Relaxed crystal structures

GeAs4Te7 (P-3m1), relaxed in vdW-DF-cx:
{"group": "P-3m1", "cell": {"a": 4.079, "c": 22.494}, "sites": [["Ge", "1a", 0, 0, 0], ["As", "2d", "1/3", "2/3", 0.1598], ["As", "2d", "1/3", "2/3", 0.4193], ["Te", "1b", 0, 0, 0.5], ["Te", "2c", 0, 0, 0.2302], ["Te", "2d", "1/3", "2/3", 0.6519], ["Te", "2d", "1/3", "2/3", 0.9223]]}

Bi4SnTe7 (P-3m1), relaxed in vdW-DF-cx:
{"group": "P-3m1", "cell": {"a": 4.399, "c": 23.96}, "sites": [["Sn", "1a", 0, 0, 0], ["Bi", "2d", "1/3", "2/3", 0.1624], ["Bi", "2d", "1/3", "2/3", 0.4157], ["Te", "1b", 0, 0, 0.5], ["Te", "2c", 0, 0, 0.2343], ["Te", "2d", "1/3", "2/3", 0.6566], ["Te", "2d", "1/3", "2/3", 0.9227]]}

Ir4SbTe7 (R3), relaxed in vdW-DF-cx:
{"group": "R3", "cell": {"a": 9.139, "c": 11.203}, "sites": [["Ir", "3a", 0, 0, 0], ["Ir", "9b", 0.1662, 0.3314, 0.3337], ["Sb", "3a", 0, 0, 0.37], ["Te", "3a", 0, 0, 0.6268], ["Te", "9b", 0.9235, 0.3454, 0.211], ["Te", "9b", 0.0779, 0.6564, 0.7896]]}

Ru4SbTe7 (R3), relaxed in vdW-DF-cx:
{"group": "R3", "cell": {"a": 9.053, "c": 11.107}, "sites": [["Ru", "3a", 0, 0, 0], ["Ru", "9b", 0.1668, 0.3338, 0.3333], ["Sb", "3a", 0, 0, 0.3685], ["Te", "3a", 0, 0, 0.6255], ["Te", "9b", 0.9186, 0.3377, 0.2088], ["Te", "9b", 0.0803, 0.6607, 0.7908]]}

Ru4SbTe7 (Pm), relaxed in vdW-DF-cx:
{"group": "Pm", "cell": {"a": 6.429, "b": 7.891, "c": 5.364, "beta": 89.79}, "sites": [["Ru", "1a", -0.0018, 0, -0.0036], ["Ru", "1b", 0, 0.5, 0], ["Ru", "2c", 0.5, 0.2515, 0.4997], ["Sb", "1a", 0.3584, 0, 0.2189], ["Te", "1a", 0.6295, 0, 0.7873], ["Te", "1b", 0.3628, 0.5, 0.2181], ["Te", "1b", 0.6383, 0.5, 0.7827], ["Te", "2c", 0.8623, 0.2484, 0.2806], ["Te", "2c", 0.137, 0.2483, 0.7179]]}

Pd4SbTe7 (P3m1), relaxed in vdW-DF-cx:
{"group": "P3m1", "cell": {"a": 8.098, "c": 5.087}, "sites": [["Pd", "1a", 0, 0, 0], ["Pd", "3d", 0.4992, 0.5008, 0.0006], ["Sb", "1c", "2/3", "1/3", 0.2662], ["Te", "3d", 0.1679, 0.8321, 0.2673], ["Te", "1b", "1/3", "2/3", 0.7137], ["Te", "3d", 0.8305, 0.1695, 0.7363]]}

Pd4SbTe7 (R3), relaxed in vdW-DF-cx:
{"group": "R3", "cell": {"a": 9.32, "c": 11.402}, "sites": [["Pd", "3a", 0, 0, 0], ["Pd", "9b", 0.1663, 0.3317, 0.3344], ["Sb", "3a", 0, 0, 0.3706], ["Te", "3a", 0, 0, 0.6261], ["Te", "9b", 0.9232, 0.3427, 0.2114], ["Te", "9b", 0.0781, 0.6566, 0.7895]]}

Bi4GeTe7 (P-3m1), relaxed in vdW-DF-cx:
{"group": "P-3m1", "cell": {"a": 4.351, "c": 23.82}, "sites": [["Ge", "1a", 0, 0, 0], ["Bi", "2d", "1/3", "2/3", 0.1553], ["Bi", "2d", "1/3", "2/3", 0.4142], ["Te", "1b", 0, 0, 0.5], ["Te", "2c", 0, 0, 0.229], ["Te", "2d", "1/3", "2/3", 0.6595], ["Te", "2d", "1/3", "2/3", 0.9315]]}

Pd4SbTe7 (P3m1), relaxed in r2SCAN:
{"group": "P3m1", "cell": {"a": 8.142, "c": 5.212}, "sites": [["Pd", "1a", 0, 0, 0], ["Pd", "3d", 0.4989, 0.5011, -0.0025], ["Sb", "1c", "2/3", "1/3", 0.253], ["Te", "3d", 0.1689, 0.8311, 0.2581], ["Te", "1b", "1/3", "2/3", 0.7087], ["Te", "3d", 0.8303, 0.1697, 0.7441]]}
